Relaxed structures: I4mm Pb2ZrTiO6(110) [perovskite (100)] on P-3m1 BaMg2Bi2(0001)

3 cells of Pb2ZrTiO6(110) on 5 of BaMg2Bi2(0001), with [001] along [1-100]; the film is strained by +1.6% and +0.8% in the plane and −0.7% along its normal. The learned potential PET-MAD placed the film on the substrate, for up to three pairs of terminations. DFT then relaxed up to 6 Å on each side of the interface, with the rest of the substrate held and the rest of the film rigid, and the same atoms of each slab alone.

The interface (15 Ba, 30 Bi, 30 Mg, 90 O, 30 Pb, 15 Ti and 15 Zr atoms), relaxed in r2SCAN+rVV10:
225
Lattice="0 8.4186 0 -12.1512 -4.2093 0 0 0 56" pbc="T T F"
Mg -9.724 -2.804 6.748
Mg -7.294 1.406 6.748
Mg -2.433 1.406 6.748
Mg -4.864 5.615 6.748
Mg -0.003 5.615 6.748
Bi -7.291 -1.402 7.3
Bi -9.722 2.807 7.3
Bi -4.861 2.807 7.3
Bi -0.001 2.807 7.3
Bi -2.431 7.017 7.3
Ba -12.149 -4.205 9.601
Ba -9.718 0.004 9.601
Ba -4.858 0.004 9.601
Ba -7.288 4.213 9.601
Ba -2.428 4.213 9.601
Bi -9.721 -2.806 11.804
Bi -7.291 1.403 11.804
Bi -2.43 1.403 11.804
Bi -4.861 5.612 11.804
Bi 0 5.612 11.804
Mg -7.291 -1.403 12.735
Mg -9.721 2.806 12.735
Mg -4.861 2.806 12.735
Mg 0 2.806 12.735
Mg -2.43 7.016 12.735
Mg -9.721 -2.806 14.75
Mg -7.291 1.403 14.75
Mg -2.43 1.403 14.75
Mg -4.861 5.612 14.75
Mg 0 5.612 14.75
Bi -7.291 -1.403 15.682
Bi -9.721 2.806 15.682
Bi -4.861 2.806 15.682
Bi 0 2.806 15.682
Bi -2.43 7.016 15.682
Ba -9.721 0 17.867
Ba -4.861 0 17.867
Ba 0 0 17.867
Ba -7.291 4.209 17.867
Ba -2.43 4.209 17.867
Bi -9.721 -2.806 20.052
Bi -7.291 1.403 20.052
Bi -2.43 1.403 20.052
Bi -4.861 5.612 20.052
Bi 0 5.612 20.052
Mg -7.291 -1.403 20.984
Mg -9.721 2.806 20.984
Mg -4.861 2.806 20.984
Mg 0 2.806 20.984
Mg -2.43 7.016 20.984
Mg -9.721 -2.806 22.998
Mg -7.291 1.403 22.998
Mg -2.43 1.403 22.998
Mg -4.861 5.612 22.998
Mg 0 5.612 22.998
Bi -7.291 -1.403 23.93
Bi -9.721 2.806 23.93
Bi -4.861 2.806 23.93
Bi 0 2.806 23.93
Bi -2.43 7.016 23.93
Ba -9.709 -0.017 26.048
Ba -0.023 0.015 26.097
Ba -7.301 4.226 26.144
Ba -4.828 -0.036 26.159
Ba -2.482 4.211 26.162
Bi -12.043 1.452 28.132
Bi -7.334 1.466 28.19
Bi -9.811 -2.841 28.407
Bi -2.428 1.34 28.385
Bi -4.876 5.526 28.449
Mg -7.326 -1.332 28.999
Mg -0.115 3.047 29.053
Mg -9.837 2.759 29.54
Mg -4.875 2.706 29.576
Mg -1.279 7.391 30.061
O -11.491 3.387 30.907
O -7.388 -1.015 30.994
O -11.638 -0.841 31.028
O -9.582 1.403 31.101
O -5.308 1.365 31.149
O -3.167 -0.814 31.186
Ti -11.511 0.983 31.246
Zr -7.368 0.965 31.157
O -3.504 3.304 31.167
Zr -3.433 5.267 31.197
O -1.325 5.658 31.221
Zr -11.265 -3.096 31.28
Ti -3.171 0.989 31.309
O -1.308 1.154 31.513
O -7.395 3.447 31.45
Ti -7.359 5.256 31.483
O -9.317 -3.037 31.752
O -5.442 5.411 31.753
Pb -5.298 2.947 33.028
O -11.516 1.29 33.12
O -7.476 1.209 33.227
O -3.4 1.367 33.189
Pb -9.278 2.877 33.202
O -11.462 -2.778 33.329
Pb -5.296 -1.281 33.334
Pb -1.254 2.876 33.264
O -3.28 5.576 33.306
O -7.393 5.779 33.315
Pb -1.389 7.091 33.34
Pb -9.372 -1.27 33.414
Ti -11.425 -3.176 35.247
O -9.482 -2.851 35.249
Ti -7.343 1.034 35.235
Zr -11.416 1.051 35.238
Zr -3.353 1.06 35.246
O -1.278 1.344 35.228
O -7.498 3.275 35.176
Ti -3.304 5.227 35.246
O -5.305 5.555 35.237
O -11.52 -0.895 35.284
O -3.387 -0.899 35.253
O -7.418 -0.777 35.326
O -9.379 1.323 35.253
O -5.458 1.31 35.283
O -11.454 3.433 35.251
O -3.341 3.423 35.277
Zr -7.359 5.217 35.287
O -1.381 5.558 35.283
O -11.511 -2.868 37.176
Pb -5.218 -1.262 37.173
O -7.461 1.342 37.176
Pb -9.268 2.947 37.173
Pb -1.167 2.947 37.173
O -3.411 5.551 37.176
Pb -9.263 -1.263 37.304
O -11.502 1.345 37.303
O -3.401 1.345 37.303
Pb -5.212 2.946 37.304
O -7.451 5.555 37.303
Pb -1.162 7.156 37.304
Zr -11.414 -3.165 39.236
O -9.383 -2.867 39.233
O -7.512 -0.913 39.237
O -11.482 -0.788 39.235
O -3.381 -0.788 39.235
Ti -11.374 1.039 39.237
Zr -7.363 1.045 39.236
Ti -3.274 1.039 39.237
O -9.494 1.328 39.241
O -5.333 1.343 39.233
O -1.394 1.328 39.241
O -11.562 3.296 39.237
O -3.461 3.296 39.237
O -7.432 3.421 39.235
Ti -7.324 5.248 39.237
Zr -3.313 5.254 39.236
O -5.444 5.538 39.241
O -1.282 5.552 39.233
Pb -9.268 -1.262 41.166
O -11.511 1.342 41.168
O -3.411 1.342 41.168
Pb -5.218 2.947 41.166
O -7.461 5.551 41.168
Pb -1.167 7.157 41.166
O -11.502 -2.864 41.295
Pb -5.212 -1.263 41.297
O -7.451 1.345 41.295
Pb -9.263 2.946 41.297
Pb -1.162 2.946 41.297
O -3.401 5.555 41.295
Ti -11.374 -3.17 43.229
O -9.494 -2.881 43.233
O -11.562 -0.913 43.229
O -3.461 -0.913 43.229
O -7.432 -0.788 43.227
Zr -11.414 1.045 43.228
Ti -7.324 1.039 43.229
Zr -3.313 1.045 43.228
O -9.383 1.343 43.225
O -5.444 1.328 43.233
O -1.282 1.343 43.225
O -7.512 3.296 43.229
O -11.482 3.421 43.227
O -3.381 3.421 43.227
Ti -3.274 5.248 43.229
Zr -7.363 5.254 43.228
O -1.394 5.538 43.233
O -5.333 5.552 43.225
Pb -5.255 -1.258 45.123
Pb -9.305 2.952 45.123
Pb -1.204 2.951 45.123
O -11.531 -2.883 45.156
Pb -9.178 -1.176 45.217
O -7.48 1.327 45.156
Pb -5.128 3.033 45.217
O -3.43 5.536 45.156
Pb -1.078 7.242 45.217
O -11.492 1.38 45.289
O -3.391 1.38 45.289
O -7.442 5.589 45.289
O -9.485 1.662 47.135
O -1.384 1.662 47.135
O -5.434 5.871 47.135
Zr -11.348 -3.058 47.244
O -7.769 -0.82 47.171
Zr -7.298 1.151 47.244
O -11.82 3.389 47.171
O -3.719 3.389 47.171
Zr -3.248 5.36 47.244
O -9.321 -3.092 47.315
O -11.188 -0.791 47.323
O -3.087 -0.791 47.323
Ti -11.379 1.028 47.269
Ti -3.278 1.028 47.269
O -5.271 1.118 47.315
O -7.138 3.418 47.323
Ti -7.328 5.237 47.269
O -1.22 5.327 47.315
Pb -8.97 -1.102 49.096
O -11.289 1.514 49.09
O -3.188 1.514 49.09
Pb -4.919 3.108 49.096
O -7.239 5.723 49.09
Pb -0.869 7.317 49.096
O -11.883 -3.134 49.223
Pb -5.287 -1.452 49.181
O -7.833 1.075 49.223
Pb -9.338 2.757 49.181
Pb -1.237 2.757 49.181
O -3.782 5.285 49.223

The strained slab of I4mm Pb2ZrTiO6(110) [perovskite (100)] alone (90 O, 30 Pb, 15 Ti and 15 Zr atoms), relaxed in r2SCAN+rVV10:
150
Lattice="0 8.4186 0 -12.1512 -4.2093 0 0 0 32" pbc="T T F"
O -7.408 -1.026 6.917
O -9.319 -3.117 7.004
O -9.535 1.259 7.008
O -5.285 1.269 7.001
O -5.495 5.301 7.036
O -11.52 -0.827 7.074
O -3.318 -0.828 7.074
O -1.407 1.258 7.133
O -1.268 5.477 7.116
Zr -11.372 -3.014 7.197
Ti -11.411 0.999 7.248
Zr -7.405 1.045 7.182
O -7.41 3.189 7.229
O -11.485 3.352 7.185
O -3.334 3.353 7.2
Zr -3.416 5.402 7.199
Ti -7.412 5.609 7.246
Ti -3.4 0.995 7.253
Pb -5.444 3.216 8.55
Pb -9.349 3.204 8.576
Pb -1.44 3.135 8.665
Pb -1.175 7.356 8.66
O -11.457 1.214 9.017
O -3.397 1.19 9.027
O -11.393 -2.922 9.132
O -7.419 1.067 9.102
O -3.432 5.519 9.14
O -7.434 5.554 9.05
Pb -5.286 -1.098 9.473
Pb -9.45 -1.047 9.547
Ti -11.478 -3.199 11.117
O -9.483 -2.858 11.13
O -11.413 -0.887 11.093
O -3.509 -0.878 11.107
O -7.435 -0.807 11.099
Zr -11.436 1.096 11.118
Ti -7.351 1.092 11.115
Zr -3.312 1.111 11.116
O -9.382 1.225 11.133
O -1.257 1.3 11.14
O -7.466 3.221 11.102
O -11.466 3.417 11.141
O -3.352 3.406 11.144
Zr -7.392 5.169 11.136
Ti -3.263 5.216 11.126
O -5.356 5.562 11.113
O -5.462 1.228 11.151
O -1.417 5.498 11.16
O -11.519 -2.884 13.038
Pb -5.225 -1.279 13.036
O -7.468 1.325 13.038
Pb -9.275 2.931 13.036
Pb -1.175 2.931 13.036
O -3.418 5.534 13.038
Pb -9.27 -1.28 13.167
O -11.509 1.329 13.166
O -3.408 1.329 13.166
Pb -5.22 2.93 13.167
O -7.459 5.538 13.166
Pb -1.169 7.139 13.167
Zr -11.421 -3.181 15.098
O -9.391 -2.883 15.095
O -7.519 -0.93 15.1
O -11.489 -0.805 15.098
O -3.389 -0.805 15.098
Ti -11.382 1.023 15.099
Zr -7.371 1.028 15.098
Ti -3.281 1.023 15.099
O -9.502 1.312 15.103
O -5.34 1.326 15.095
O -1.401 1.312 15.103
O -11.569 3.279 15.1
O -3.469 3.279 15.1
O -7.439 3.405 15.098
Ti -7.332 5.232 15.099
Zr -3.32 5.237 15.098
O -5.452 5.521 15.103
O -1.29 5.535 15.095
Pb -9.275 -1.278 17.028
O -11.519 1.325 17.031
O -3.418 1.325 17.031
Pb -5.225 2.931 17.028
O -7.468 5.534 17.031
Pb -1.175 7.14 17.028
O -11.509 -2.881 17.158
Pb -5.22 -1.28 17.159
O -7.459 1.329 17.158
Pb -9.27 2.93 17.159
Pb -1.169 2.93 17.159
O -3.408 5.538 17.158
Ti -11.382 -3.187 19.091
O -9.502 -2.898 19.096
O -11.569 -0.93 19.092
O -3.469 -0.93 19.092
O -7.439 -0.805 19.09
Zr -11.421 1.028 19.091
Ti -7.332 1.023 19.091
Zr -3.32 1.028 19.091
O -9.391 1.326 19.088
O -5.452 1.312 19.096
O -1.29 1.326 19.088
O -7.519 3.279 19.092
O -11.489 3.405 19.09
O -3.389 3.405 19.09
Zr -7.371 5.237 19.091
Ti -3.281 5.232 19.091
O -5.34 5.535 19.088
O -1.401 5.521 19.096
O -11.538 -2.899 21.019
Pb -5.262 -1.274 20.985
O -7.488 1.31 21.019
Pb -9.313 2.935 20.985
Pb -1.212 2.935 20.985
O -3.437 5.519 21.019
Pb -9.186 -1.193 21.079
Pb -5.136 3.016 21.079
Pb -1.085 7.226 21.079
O -11.5 1.364 21.151
O -3.399 1.363 21.151
O -7.449 5.573 21.151
O -7.777 -0.837 23.033
O -9.492 1.645 22.997
O -1.391 1.645 22.997
O -11.827 3.373 23.033
O -3.726 3.373 23.033
O -5.442 5.854 22.997
Zr -11.356 -3.075 23.106
Ti -11.386 1.012 23.132
Ti -3.285 1.012 23.132
Zr -7.306 1.134 23.106
Ti -7.336 5.221 23.132
Zr -3.255 5.344 23.106
O -9.329 -3.108 23.177
O -11.196 -0.808 23.186
O -3.095 -0.808 23.186
O -5.278 1.101 23.177
O -7.145 3.402 23.186
O -1.228 5.31 23.177
Pb -5.295 -1.469 25.044
Pb -8.977 -1.118 24.959
O -11.297 1.497 24.952
O -3.196 1.497 24.952
Pb -9.345 2.741 25.044
Pb -1.244 2.741 25.044
Pb -4.927 3.091 24.959
O -7.246 5.707 24.952
Pb -0.876 7.3 24.959
O -11.891 -3.151 25.085
O -7.84 1.059 25.085
O -3.79 5.268 25.085

The interface (15 Ba, 30 Bi, 30 Mg, 90 O, 30 Pb, 15 Ti and 15 Zr atoms), relaxed in r2SCAN+rVV10:
225
Lattice="0 8.4186 0 -12.1512 -4.2093 0 0 0 56" pbc="T T F"
Mg -9.724 -2.804 6.682
Mg -7.294 1.406 6.682
Mg -2.433 1.406 6.682
Mg -4.864 5.615 6.682
Mg -0.003 5.615 6.682
Bi -7.291 -1.402 7.234
Bi -9.722 2.807 7.234
Bi -4.861 2.807 7.234
Bi -0.001 2.807 7.234
Bi -2.431 7.017 7.234
Ba -12.149 -4.205 9.535
Ba -9.718 0.004 9.535
Ba -4.858 0.004 9.535
Ba -7.288 4.213 9.535
Ba -2.428 4.213 9.535
Bi -9.721 -2.806 11.738
Bi -7.291 1.403 11.738
Bi -2.43 1.403 11.738
Bi -4.861 5.612 11.738
Bi 0 5.612 11.738
Mg -7.291 -1.403 12.669
Mg -9.721 2.806 12.669
Mg -4.861 2.806 12.669
Mg 0 2.806 12.669
Mg -2.43 7.016 12.669
Mg -9.721 -2.806 14.684
Mg -7.291 1.403 14.684
Mg -2.43 1.403 14.684
Mg -4.861 5.612 14.684
Mg 0 5.612 14.684
Bi -7.291 -1.403 15.616
Bi -9.721 2.806 15.616
Bi -4.861 2.806 15.616
Bi 0 2.806 15.616
Bi -2.43 7.016 15.616
Ba -9.721 0 17.801
Ba -4.861 0 17.801
Ba 0 0 17.801
Ba -7.291 4.209 17.801
Ba -2.43 4.209 17.801
Bi -9.721 -2.806 19.986
Bi -7.291 1.403 19.986
Bi -2.43 1.403 19.986
Bi -4.861 5.612 19.986
Bi 0 5.612 19.986
Mg -7.291 -1.403 20.917
Mg -9.721 2.806 20.917
Mg -4.861 2.806 20.917
Mg 0 2.806 20.917
Mg -2.43 7.016 20.917
Mg -9.721 -2.806 22.932
Mg -7.291 1.403 22.932
Mg -2.43 1.403 22.932
Mg -4.861 5.612 22.932
Mg 0 5.612 22.932
Bi -7.291 -1.403 23.864
Bi -9.721 2.806 23.864
Bi -4.861 2.806 23.864
Bi 0 2.806 23.864
Bi -2.43 7.016 23.864
Ba -4.84 -0.047 25.925
Ba -9.645 -0.032 26.009
Ba -7.298 4.218 26.114
Ba -2.358 4.203 26.088
Ba -0.027 8.381 26.078
Bi -11.814 1.386 28.229
Bi -4.791 5.568 28.163
Bi -9.918 -2.792 28.251
Bi -2.492 1.254 28.284
Bi -7.057 1.371 28.366
Mg -0.26 2.945 29.369
Mg -9.252 3.046 29.412
Mg -4.785 -0.372 29.513
Mg -4.572 3.03 29.501
Mg -8.303 -0.968 29.636
Pb -1.94 6.694 29.788
O -0.475 2.984 31.288
O -9.117 3.254 31.33
O -4.924 -0.459 31.4
O -4.888 3.224 31.409
O -8.693 -0.656 31.485
Pb -6.322 5.038 31.52
Pb -10.817 -3.255 31.616
O -0.548 7.916 31.57
Pb -10.479 0.94 31.678
Pb -2.326 1.117 31.718
Pb -6.614 1.168 31.821
O -4.816 5.438 33.19
Zr -0.607 3.336 33.311
O -0.522 5.546 33.325
O -8.713 -2.869 33.37
Ti -8.646 -1.052 33.402
Zr -4.604 -1.003 33.364
O -10.676 -0.755 33.423
O -2.582 -0.743 33.41
O -8.881 1.274 33.448
Ti -4.549 3.218 33.391
Zr -8.739 3.275 33.385
O -2.723 3.416 33.413
O -6.695 3.497 33.362
Ti -0.593 7.369 33.395
O -6.77 -0.712 33.502
O -4.71 1.384 33.516
O -0.742 1.326 33.568
O -10.844 3.538 33.566
O -8.786 -0.734 35.339
O -4.74 3.569 35.316
O -4.728 -0.774 35.442
Pb -10.584 0.871 35.382
Pb -2.43 0.935 35.356
Pb -6.603 5.075 35.393
O -0.719 7.672 35.351
Pb -10.661 -3.32 35.482
Pb -6.522 0.848 35.486
O -8.739 3.518 35.468
O -0.668 3.524 35.46
Pb -2.473 5.095 35.523
O -8.836 -2.977 37.386
Zr -8.688 -1.019 37.385
Ti -4.598 -1.025 37.386
O -10.819 -0.736 37.39
O -6.658 -0.721 37.382
O -2.719 -0.736 37.39
O -4.786 1.232 37.386
O -8.757 1.357 37.384
O -0.656 1.357 37.384
Ti -8.649 3.185 37.386
Zr -4.638 3.19 37.385
Ti -0.548 3.185 37.386
O -10.708 3.488 37.382
O -6.769 3.474 37.39
O -2.607 3.488 37.382
O -0.736 5.441 37.386
O -4.706 5.567 37.384
Zr -0.587 7.399 37.385
Pb -10.593 -3.326 39.314
O -4.736 -0.722 39.317
Pb -6.543 0.884 39.314
O -8.786 3.487 39.317
O -0.685 3.487 39.317
Pb -2.492 5.093 39.314
O -8.776 -0.719 39.444
Pb -10.588 0.882 39.445
Pb -2.487 0.882 39.445
O -4.726 3.491 39.444
Pb -6.537 5.092 39.445
O -0.675 7.7 39.444
O -8.757 -2.852 41.376
Ti -8.649 -1.025 41.378
Zr -4.638 -1.019 41.377
O -10.708 -0.721 41.374
O -6.769 -0.736 41.382
O -2.607 -0.721 41.374
O -8.836 1.232 41.378
O -0.736 1.232 41.378
O -4.706 1.357 41.376
Zr -8.688 3.19 41.377
Ti -4.598 3.185 41.378
Zr -0.587 3.19 41.377
O -10.819 3.474 41.382
O -6.658 3.488 41.374
O -2.719 3.474 41.382
O -4.786 5.441 41.378
O -0.656 5.567 41.376
Ti -0.548 7.394 41.378
O -8.786 -0.722 43.309
Pb -10.593 0.884 43.307
Pb -2.492 0.884 43.307
O -4.736 3.487 43.309
Pb -6.543 5.093 43.307
O -0.685 7.696 43.309
Pb -10.588 -3.327 43.438
O -4.726 -0.719 43.436
Pb -6.537 0.882 43.438
O -8.776 3.491 43.436
O -0.675 3.491 43.436
Pb -2.487 5.092 43.438
Zr -8.7 -1.004 45.342
Ti -4.588 -1.038 45.343
O -10.823 -0.732 45.336
O -2.722 -0.732 45.336
O -8.681 1.365 45.34
O -0.58 1.365 45.34
Ti -8.638 3.172 45.343
Zr -4.65 3.205 45.342
Ti -0.537 3.172 45.343
O -6.772 3.477 45.336
O -4.63 5.574 45.34
Zr -0.599 7.415 45.342
O -8.867 -2.959 45.381
O -6.649 -0.731 45.358
O -4.816 1.25 45.381
O -10.699 3.478 45.358
O -2.598 3.478 45.358
O -0.766 5.46 45.381
Pb -10.586 -3.284 47.304
O -4.726 -0.783 47.341
Pb -6.536 0.925 47.304
O -8.776 3.427 47.341
O -0.675 3.427 47.341
Pb -2.486 5.135 47.304
O -8.716 -0.763 47.413
O -4.665 3.446 47.413
O -0.615 7.655 47.413
Pb -10.616 1.021 47.749
Pb -2.515 1.021 47.749
Pb -6.565 5.231 47.749
Ti -8.649 -1.023 49.195
Ti -4.598 3.187 49.195
Ti -0.548 7.396 49.195
O -8.675 -2.856 49.28
Zr -4.621 -0.998 49.285
O -8.757 1.248 49.312
O -0.656 1.248 49.312
O -4.625 1.353 49.28
Zr -8.672 3.212 49.285
Zr -0.571 3.212 49.285
O -4.707 5.458 49.312
O -0.575 5.563 49.28
O -10.65 -0.781 49.382
O -6.757 -0.818 49.398
O -2.55 -0.781 49.382
O -10.808 3.391 49.398
O -6.6 3.428 49.382
O -2.707 3.391 49.398

The strained slab of I4mm Pb2ZrTiO6(110) [perovskite (100)] alone (90 O, 30 Pb, 15 Ti and 15 Zr atoms), relaxed in r2SCAN+rVV10:
150
Lattice="0 8.4186 0 -12.1512 -4.2093 0 0 0 32" pbc="T T F"
O -5.039 -1.06 7.004
O -9.089 3.149 7.004
O -0.988 3.149 7.004
Pb -10.576 -3.579 7.059
O -8.479 -0.609 7.136
Pb -6.527 0.63 7.059
Pb -10.219 0.977 7.132
Pb -2.118 0.978 7.132
O -4.428 3.6 7.136
Pb -2.475 4.84 7.059
Pb -6.168 5.186 7.132
O -0.378 7.81 7.136
O -10.557 -1.014 8.908
O -4.324 1.284 8.891
O -6.507 3.196 8.908
O -8.375 5.494 8.891
O -0.274 5.494 8.891
O -2.457 7.405 8.908
Ti -8.565 -1.095 8.953
Zr -4.485 -0.987 8.976
Ti -4.515 3.114 8.953
Zr -8.536 3.222 8.976
Zr -0.435 3.222 8.976
Ti -0.464 7.324 8.952
O -6.671 -0.496 9.1
O -8.991 1.246 9.053
O -0.89 1.246 9.053
O -10.721 3.713 9.1
O -2.62 3.714 9.101
O -4.94 5.455 9.053
O -8.685 -0.756 10.932
O -4.635 3.453 10.932
O -0.585 7.662 10.932
Pb -10.429 0.895 11
Pb -2.329 0.894 11
Pb -6.379 5.104 11
Pb -10.541 -3.389 11.102
O -4.661 -0.802 11.061
Pb -6.49 0.82 11.103
O -8.711 3.407 11.061
O -0.61 3.408 11.061
Pb -2.44 5.03 11.103
Zr -8.603 -1.084 12.992
Ti -4.513 -1.089 12.992
O -10.734 -0.8 12.997
O -6.572 -0.786 12.989
O -2.633 -0.8 12.997
O -4.701 1.167 12.993
O -8.671 1.293 12.991
O -0.57 1.293 12.991
Ti -8.564 3.12 12.992
Zr -4.552 3.126 12.992
Ti -0.463 3.12 12.992
O -10.623 3.423 12.989
O -6.684 3.409 12.997
O -2.522 3.423 12.989
O -8.751 5.377 12.993
O -0.65 5.377 12.993
O -4.621 5.502 12.991
Zr -0.502 7.335 12.992
Pb -10.508 -3.39 14.921
O -4.65 -0.787 14.924
Pb -6.457 0.819 14.921
O -8.701 3.422 14.924
O -0.6 3.422 14.924
Pb -2.407 5.028 14.921
O -8.691 -0.783 15.051
Pb -10.502 0.818 15.052
Pb -2.401 0.818 15.052
O -4.64 3.426 15.051
Pb -6.452 5.027 15.052
O -0.59 7.635 15.051
O -8.671 -2.917 16.983
Ti -8.564 -1.089 16.985
Zr -4.552 -1.084 16.984
O -10.623 -0.786 16.981
O -6.684 -0.8 16.989
O -2.522 -0.786 16.981
O -8.751 1.167 16.985
O -0.65 1.167 16.985
O -4.621 1.293 16.983
Zr -8.603 3.126 16.984
Ti -4.513 3.12 16.985
Zr -0.502 3.126 16.984
O -10.734 3.409 16.989
O -6.572 3.423 16.981
O -2.633 3.409 16.989
O -4.701 5.377 16.985
O -0.57 5.502 16.983
Ti -0.463 7.329 16.985
O -8.701 -0.787 18.916
Pb -10.508 0.819 18.914
Pb -2.407 0.819 18.914
O -4.65 3.422 18.916
Pb -6.457 5.028 18.914
O -0.6 7.632 18.916
Pb -10.502 -3.392 19.044
O -4.64 -0.783 19.043
Pb -6.452 0.818 19.044
O -8.691 3.426 19.043
O -0.59 3.426 19.043
Pb -2.401 5.027 19.044
Zr -8.615 -1.069 20.949
O -10.737 -0.797 20.943
O -2.636 -0.797 20.943
O -8.595 1.3 20.947
O -0.494 1.3 20.947
Zr -4.564 3.141 20.949
O -6.687 3.412 20.943
O -4.545 5.509 20.947
Zr -0.514 7.35 20.949
O -8.782 -3.024 20.988
Ti -4.502 -1.102 20.95
O -6.563 -0.796 20.965
O -4.731 1.186 20.988
Ti -8.553 3.107 20.95
Ti -0.452 3.107 20.95
O -10.614 3.414 20.965
O -2.513 3.414 20.965
O -0.681 5.395 20.988
Pb -10.501 -3.349 22.911
O -4.64 -0.847 22.948
Pb -6.451 0.861 22.911
O -8.691 3.362 22.948
O -0.59 3.362 22.948
Pb -2.4 5.07 22.911
O -8.63 -0.828 23.02
O -4.58 3.381 23.02
O -0.53 7.591 23.02
Pb -10.53 0.957 23.356
Pb -2.43 0.957 23.356
Pb -6.48 5.166 23.356
Ti -8.564 -1.087 24.802
Ti -4.513 3.122 24.802
Ti -0.463 7.331 24.802
O -8.59 -2.921 24.887
Zr -4.536 -1.062 24.892
O -8.672 1.184 24.919
O -0.571 1.184 24.919
O -4.54 1.289 24.887
Zr -8.586 3.147 24.892
Zr -0.485 3.147 24.892
O -4.621 5.393 24.919
O -0.489 5.498 24.887
O -6.672 -0.883 25.005
O -10.565 -0.846 24.989
O -2.464 -0.846 24.989
O -10.723 3.326 25.005
O -2.622 3.326 25.005
O -6.515 3.363 24.989
